Relaxed surfaces of ZnBeTe2 (Pna21)

Miller indices refer to the conventional cell with roughly a = 7.1 Å, b = 8.2 Å, c = 6.7 Å. A slab's termination, or an adsorbate's site, needn't be the most stable one. Unless it was free, the lattice is the bulk crystal's, which may come from another functional.

A (010) slab with CO added as an adsorbate (8 Be, 1 C, 1 O, 16 Te and 8 Zn atoms), relaxed in r2SCAN with the first 16 atoms held:
34
Lattice="6.8389 0 0 0 7.1619 0 0 0 28.9932" pbc="T T F"
Te 6.097 6.549 5.732
Te 2.432 4.001 5.946
Be 0.197 4.534 6.51
Zn 3.673 6.183 6.476
Zn 6.801 0.57 7.972
Be 3.351 3.057 7.998
Te 5.841 3.051 7.95
Te 2.607 0.697 8.169
Te 2.606 4.262 10.023
Be 3.373 6.602 10.145
Zn 6.801 4.19 10.155
Te 5.845 6.653 10.212
Te 2.422 0.507 12.122
Be 6.797 0.555 12.204
Zn 3.384 2.962 12.187
Te 6.024 2.887 12.315
Te 6.024 6.469 14.177
Be 6.796 4.137 14.288
Zn 3.384 6.543 14.306
Te 2.421 4.088 14.37
Zn 6.8 0.61 16.338
Be 3.372 3.022 16.347
Te 5.844 3.073 16.278
Te 2.604 0.683 16.47
Te 2.606 4.279 18.322
Zn 6.799 4.153 18.516
Be 3.35 6.639 18.495
Te 5.84 6.633 18.542
Be 0.196 0.949 19.988
Zn 3.671 2.602 20.014
Te 2.432 0.42 20.548
Te 6.097 2.967 20.753
C 5.923 3.689 24.745
O 5.886 4.811 24.665

A (010) slab (8 Be, 16 Te and 8 Zn atoms), relaxed in r2SCAN+rVV10:
32
Lattice="6.8105 0 0 0 7.1268 0 0 0 28.922" pbc="T T F"
Te 6.075 6.529 6.968
Te 2.427 3.974 7.18
Be 0.198 4.515 7.747
Zn 3.659 6.154 7.718
Zn 6.771 0.565 9.211
Be 3.337 3.041 9.233
Te 5.817 3.037 9.189
Te 2.594 0.693 9.409
Te 2.593 4.24 11.25
Zn 6.773 4.168 11.384
Be 3.359 6.568 11.375
Te 5.819 6.62 11.44
Te 2.411 0.504 13.344
Be 6.769 0.552 13.423
Zn 3.37 2.948 13.404
Te 5.997 2.872 13.534
Te 5.997 6.436 15.388
Be 6.769 4.116 15.499
Zn 3.37 6.511 15.518
Te 2.411 4.067 15.578
Zn 6.773 0.604 17.538
Be 3.359 3.004 17.547
Te 5.819 3.056 17.482
Te 2.593 0.677 17.672
Te 2.594 4.256 19.513
Zn 6.771 4.129 19.711
Be 3.337 6.605 19.689
Te 5.817 6.601 19.733
Be 0.198 0.951 21.175
Zn 3.659 2.591 21.204
Te 2.427 0.411 21.742
Te 6.075 2.966 21.954

A (010) slab (8 Be, 16 Te and 8 Zn atoms), relaxed in r2SCAN+rVV10:
32
Lattice="6.8105 0 0 0 7.1268 0 0 0 28.9227" pbc="T T F"
Te 2.426 0.405 6.967
Te 6.08 2.965 7.176
Be 0.249 0.887 7.737
Zn 3.622 2.529 7.73
Be 6.763 4.09 9.229
Te 5.995 6.441 9.187
Zn 3.342 6.559 9.217
Te 2.415 4.091 9.412
Te 5.815 3.063 11.246
Zn 6.771 0.617 11.367
Te 2.594 0.677 11.444
Be 3.357 3.01 11.39
Te 2.595 4.245 13.348
Zn 6.778 4.175 13.418
Be 3.36 6.566 13.414
Te 5.813 6.617 13.532
Te 2.408 0.51 15.391
Be 6.765 0.56 15.509
Zn 3.372 2.952 15.505
Te 6 2.882 15.575
Be 6.763 4.117 17.533
Te 5.999 6.45 17.478
Zn 3.366 6.51 17.556
Te 2.41 4.064 17.677
Te 5.82 3.036 19.51
Zn 6.747 0.568 19.706
Te 2.589 0.686 19.736
Be 3.358 3.037 19.694
Zn 0.217 4.598 21.192
Be 3.654 6.239 21.186
Te 2.674 4.161 21.747
Te 5.831 6.722 21.955

A (320) slab (20 Be, 40 Te and 20 Zn atoms), relaxed in r2SCAN+rVV10:
80
Lattice="6.8105 0 0 0 28.605 0 0 0 22.7485" pbc="T T F"
Te 6.054 25.595 6.966
Te 2.408 28.128 6.958
Te 5.81 4.211 7.132
Te 2.408 6.459 7.082
Te 6.044 18.231 7.073
Te 2.642 21.118 7.122
Te 5.811 11.146 7.235
Te 2.65 13.74 7.244
Zn 3.642 18.833 7.708
Zn 0.242 20.483 7.728
Zn 3.634 26.002 7.693
Be 0.229 27.608 7.695
Be 3.571 4.549 7.809
Be 0.167 6.158 7.771
Be 3.587 11.66 7.829
Zn 0.192 13.33 7.811
Zn 3.33 0.51 9.199
Zn 3.328 7.632 9.238
Te 5.974 7.758 9.229
Te 2.385 10.112 9.177
Be 6.721 10.114 9.241
Te 2.39 17.141 9.241
Be 6.731 17.306 9.221
Te 5.983 0.461 9.276
Zn 6.738 3.014 9.266
Be 3.33 14.867 9.297
Te 5.792 15.037 9.341
Be 3.328 22.039 9.27
Zn 6.745 24.512 9.252
Te 2.574 3.056 9.376
Te 5.8 22.04 9.386
Te 2.573 24.382 9.432
Te 5.979 18.516 11.239
Te 2.395 20.915 11.243
Te 5.975 11.167 11.348
Zn 3.337 11.285 11.344
Zn 3.34 18.458 11.312
Be 6.74 20.855 11.305
Te 2.396 27.87 11.345
Be 6.742 27.98 11.343
Be 3.335 4.133 11.443
Zn 6.745 6.531 11.437
Zn 6.742 13.704 11.404
Te 2.57 13.821 11.4
Be 3.336 25.613 11.405
Te 5.802 25.724 11.403
Te 5.8 4.073 11.506
Te 2.574 6.472 11.509
Te 5.979 0.607 13.316
Te 2.395 2.948 13.363
Te 2.387 9.952 13.408
Te 5.979 21.933 13.372
Zn 3.34 0.477 13.497
Be 6.733 2.95 13.479
Be 3.326 7.682 13.527
Te 5.795 7.848 13.507
Be 6.735 10.121 13.451
Be 3.316 14.875 13.508
Te 2.568 17.231 13.519
Zn 6.734 17.356 13.51
Zn 3.333 21.975 13.483
Te 2.578 24.528 13.472
Zn 6.735 24.479 13.549
Te 5.79 14.877 13.572
Zn 3.597 11.658 14.938
Be 0.181 13.329 14.919
Be 0.165 20.439 14.939
Zn 3.647 4.505 15.02
Zn 0.237 6.156 15.041
Be 3.573 18.83 14.978
Be 3.634 25.985 15.053
Zn 0.229 27.592 15.055
Te 6.055 11.248 15.505
Te 2.405 13.843 15.514
Te 6.047 3.871 15.626
Te 2.405 20.778 15.616
Te 2.639 6.758 15.676
Te 5.814 18.53 15.666
Te 5.814 25.465 15.79
Te 2.649 27.999 15.782

A (210) slab (16 Be, 32 Te and 16 Zn atoms), relaxed in r2SCAN+rVV10 with the first 24 atoms held:
64
Lattice="6.8105 0 0 0 18.0044 0 0 0 26.7448" pbc="T T F"
Be 3.397 13.966 11.216
Te 5.851 13.893 11.308
Zn 0.005 16.331 11.478
Te 2.632 16.26 11.579
Te 6.037 2.924 11.966
Zn 3.41 3.045 11.984
Zn 0.005 5.418 12.302
Te 2.632 5.539 12.32
Te 6.037 10.207 12.707
Zn 3.41 10.136 12.807
Te 2.446 12.575 12.978
Be 6.802 12.502 13.07
Be 3.397 17.263 13.675
Te 5.851 17.381 13.685
Te 2.446 1.495 13.873
Be 6.802 1.613 13.883
Be 3.397 6.374 14.488
Te 5.851 6.301 14.58
Zn 0.005 8.739 14.751
Te 2.632 8.669 14.851
Te 6.037 13.337 15.238
Zn 3.41 13.458 15.256
Zn 0.005 15.83 15.575
Te 2.632 15.952 15.592
Te 5.886 14.486 6.996
Te 2.474 16.744 7.186
Be 3.655 14.774 7.681
Be 0.234 16.355 7.834
Te 5.872 3.385 7.877
Te 2.713 5.955 8.178
Be 3.648 3.822 8.528
Te 6.153 10.442 8.521
Zn 0.254 5.489 8.695
Zn 6.705 12.954 8.976
Te 2.589 13.129 9.044
Zn 3.759 10.821 9.212
Te 6.034 17.799 9.442
Zn 3.389 17.671 9.459
Te 2.448 2.134 9.695
Be 6.785 2.126 9.747
Be 3.396 6.82 10.353
Te 5.857 7.001 10.414
Te 2.45 9.075 10.592
Be 6.792 9.28 10.551
Te 6.026 2.641 15.967
Zn 3.382 2.459 16.146
Te 2.453 4.951 16.252
Be 6.794 4.948 16.401
Be 3.389 9.624 17
Te 5.857 9.79 16.974
Te 2.449 11.886 17.14
Be 6.798 12.048 17.205
Zn 0.351 0.93 17.535
Be 3.314 16.853 17.804
Te 5.831 16.741 17.889
Zn 3.703 6.289 18.092
Te 2.742 1.165 18.298
Zn 0.294 7.937 18.312
Te 6.104 5.6 18.642
Zn 3.661 13.404 18.852
Te 2.698 8.448 19.018
Be 0.259 15.05 19.022
Te 6.117 12.927 19.375
Te 2.473 15.507 19.664

A (120) slab (12 Be, 24 Te and 12 Zn atoms), relaxed in r2SCAN+rVV10:
48
Lattice="6.8105 0 0 0 16.4775 0 0 0 22.8604" pbc="T T F"
Te 2.451 16.46 6.934
Te 2.708 4.268 7.027
Te 2.46 12.204 7.128
Te 2.717 8.248 7.214
Zn 0.338 4.095 7.836
Be 0.259 12.357 7.831
Be 0.308 16.419 7.809
Zn 0.295 8.27 7.87
Zn 3.243 2.054 8.321
Zn 3.236 14.389 8.328
Te 5.954 14.401 8.307
Be 3.278 6.199 8.408
Be 3.271 10.299 8.409
Te 5.786 10.428 8.378
Te 5.948 1.905 8.516
Te 5.785 6.17 8.596
Te 2.386 6.136 10.703
Te 2.387 1.922 10.836
Te 2.573 10.399 10.772
Be 6.738 2.015 10.867
Be 6.739 6.116 10.871
Zn 6.753 10.289 10.87
Te 2.575 14.43 10.908
Zn 6.753 14.43 10.874
Be 3.332 0.002 11.994
Te 5.792 0.095 12.024
Zn 3.348 4.065 11.986
Te 5.98 4.065 11.953
Zn 3.348 8.206 11.99
Be 3.333 12.379 11.99
Te 5.978 8.095 12.089
Te 5.791 12.359 12.157
Te 2.542 0.112 14.345
Te 2.38 12.325 14.265
Zn 6.641 4.106 14.533
Te 2.381 8.067 14.482
Be 6.676 8.195 14.451
Be 6.683 12.296 14.453
Zn 6.648 16.441 14.54
Te 2.549 4.093 14.553
Be 3.664 6.138 15.029
Zn 3.701 10.225 14.991
Zn 3.743 14.4 15.024
Be 3.713 2.076 15.051
Te 6.122 10.247 15.647
Te 5.866 6.291 15.733
Te 6.113 14.227 15.834
Te 5.856 2.035 15.926

A (210) slab (32 Be, 64 Te and 32 Zn atoms), relaxed in r2SCAN+rVV10:
128
Lattice="6.8105 0 0 0 36.0089 0 0 0 27.5581" pbc="T T F"
Te 5.835 32.486 6.997
Te 2.424 34.737 7.186
Be 3.605 32.77 7.692
Be 0.185 34.352 7.841
Te 5.83 3.381 7.851
Te 5.83 21.375 7.88
Te 2.669 5.955 8.163
Te 2.662 23.953 8.175
Be 3.607 3.821 8.509
Te 6.062 10.441 8.533
Be 3.616 21.827 8.525
Te 6.103 28.443 8.511
Zn 0.211 5.482 8.683
Zn 0.203 23.48 8.697
Te 2.655 13.288 8.919
Zn 6.663 30.952 8.969
Te 2.542 31.136 9.071
Zn 3.658 10.95 9.246
Te 6.095 17.697 9.247
Zn 3.714 28.828 9.222
Zn 3.348 35.679 9.449
Zn 0.255 12.595 9.473
Te 5.991 35.79 9.456
Te 2.377 20.128 9.649
Te 2.407 2.134 9.683
Be 6.744 2.116 9.716
Be 6.674 20.014 9.727
Zn 3.709 17.937 10.031
Be 3.353 6.838 10.329
Be 3.348 24.83 10.341
Te 5.814 6.992 10.409
Te 5.807 25.01 10.404
Be 6.753 9.258 10.547
Be 6.748 27.287 10.54
Te 2.412 9.095 10.582
Te 2.404 27.084 10.605
Be 3.345 13.934 11.16
Te 5.814 13.926 11.319
Te 5.797 31.888 11.302
Be 3.341 31.979 11.257
Zn 6.746 16.415 11.404
Zn 6.759 34.32 11.516
Te 2.576 16.236 11.615
Te 2.579 34.276 11.575
Te 5.993 2.926 11.922
Te 5.983 20.909 11.935
Zn 3.361 3.039 11.985
Zn 3.351 21.043 11.972
Zn 6.767 5.425 12.309
Te 2.59 5.546 12.286
Zn 6.751 23.414 12.286
Te 2.576 23.539 12.294
Te 5.994 10.217 12.695
Te 5.989 28.223 12.691
Zn 3.359 10.125 12.824
Zn 3.358 28.136 12.837
Te 2.405 12.578 12.976
Te 2.388 30.58 13.002
Be 6.753 12.519 13.093
Be 6.74 30.519 13.082
Be 3.351 17.247 13.714
Te 5.806 17.373 13.679
Be 3.334 35.269 13.682
Te 5.793 35.394 13.7
Be 6.756 1.628 13.844
Te 2.4 1.503 13.879
Te 2.387 19.491 13.858
Be 6.739 19.615 13.876
Be 3.348 6.357 14.465
Be 3.335 24.366 14.476
Te 5.81 6.298 14.582
Te 5.793 24.304 14.556
Zn 6.764 8.751 14.734
Zn 6.763 26.749 14.721
Te 2.589 8.658 14.863
Te 2.584 26.662 14.867
Zn 3.362 13.451 15.25
Te 5.995 13.33 15.272
Te 5.981 31.345 15.264
Zn 3.345 31.471 15.272
Zn 6.767 15.837 15.573
Te 2.588 15.949 15.636
Zn 6.756 33.841 15.586
Te 2.577 33.976 15.623
Te 5.981 2.64 15.943
Zn 3.354 20.565 16.042
Te 5.984 20.609 15.983
Zn 3.34 2.461 16.154
Te 2.408 4.95 16.239
Be 6.746 22.906 16.301
Te 2.392 22.997 16.256
Be 6.751 4.942 16.398
Be 3.348 9.618 17.011
Te 5.817 9.781 16.976
Be 3.342 27.598 17.018
Te 5.809 27.801 16.953
Te 2.409 11.884 17.149
Be 6.758 12.038 17.229
Te 2.402 29.875 17.154
Be 6.753 30.054 17.217
Zn 0.303 0.939 17.527
Be 3.339 16.76 17.842
Be 3.268 34.87 17.831
Te 5.813 16.742 17.875
Te 5.782 34.756 17.909
Zn 3.66 6.281 18.085
Te 2.586 19.094 18.102
Zn 6.753 19.205 18.109
Te 2.69 1.179 18.311
Zn 0.253 7.926 18.313
Zn 0.309 26.057 18.336
Te 5.948 23.749 18.487
Te 6.06 5.588 18.639
Zn 3.258 23.932 18.589
Zn 3.617 13.394 18.875
Zn 3.608 31.405 18.861
Te 2.656 8.435 19.025
Be 0.202 15.055 19.049
Te 2.698 26.441 19.047
Be 0.21 33.058 19.033
Te 6.074 12.92 19.395
Te 6.067 30.932 19.383
Te 2.424 15.495 19.707
Be 3.59 20.533 19.717
Te 2.424 33.51 19.678
Be 0.2 22.115 19.866
Te 5.83 20.147 20.372
Te 2.43 22.399 20.561

A (110) slab (16 Be, 32 Te and 16 Zn atoms), relaxed in r2SCAN+rVV10:
64
Lattice="6.8105 0 0 0 21.8297 0 0 0 25.5025" pbc="T T F"
Te 2.658 19.296 6.972
Te 6.044 16.452 7.457
Zn 0.276 18.769 7.697
Zn 3.642 17.163 7.986
Te 2.703 1.175 8.425
Te 2.65 12.085 8.442
Te 5.81 9.532 8.935
Be 3.273 20.689 8.894
Te 5.779 20.586 9.04
Zn 0.283 0.974 9.055
Zn 0.195 11.784 9.087
Be 3.586 10.157 9.42
Te 2.435 4.911 9.599
Be 6.735 15.933 9.733
Te 2.393 15.792 9.814
Be 3.253 2.705 10.243
Te 5.772 2.841 10.25
Be 3.333 13.566 10.254
Te 5.794 13.734 10.285
Be 0.239 4.844 10.37
Te 2.388 8.891 11.039
Te 2.384 19.85 11.029
Be 6.72 8.903 11.102
Be 6.736 19.795 11.173
Zn 3.338 6.443 11.478
Te 5.972 17.493 11.491
Te 5.987 6.597 11.561
Zn 3.336 17.47 11.624
Te 2.571 2.037 12.518
Te 2.562 12.929 12.515
Zn 6.751 1.906 12.553
Zn 6.734 12.806 12.574
Zn 3.346 10.446 12.95
Zn 3.328 21.376 12.929
Te 5.976 10.316 12.984
Te 5.967 21.253 12.988
Te 2.581 5.756 13.942
Zn 6.741 16.711 13.878
Zn 6.743 5.91 14.025
Te 2.567 16.689 14.011
Be 3.331 14.387 14.329
Be 3.315 3.449 14.4
Te 5.793 3.462 14.463
Te 5.789 14.332 14.474
Be 3.644 7.508 15.133
Te 2.389 20.447 15.217
Be 6.738 20.616 15.249
Te 2.367 9.512 15.253
Be 6.659 9.647 15.26
Te 5.798 18.39 15.689
Be 3.33 18.249 15.769
Te 5.84 7.442 15.903
Be 0.181 2.195 16.083
Zn 3.6 0.568 16.416
Zn 3.688 11.378 16.448
Te 2.374 13.596 16.463
Te 2.405 2.82 16.567
Be 6.678 13.493 16.609
Te 6.055 0.267 17.06
Te 6.109 11.177 17.077
Zn 0.237 17.019 17.516
Zn 3.681 15.413 17.806
Te 2.639 17.73 18.046
Te 6.063 14.885 18.531
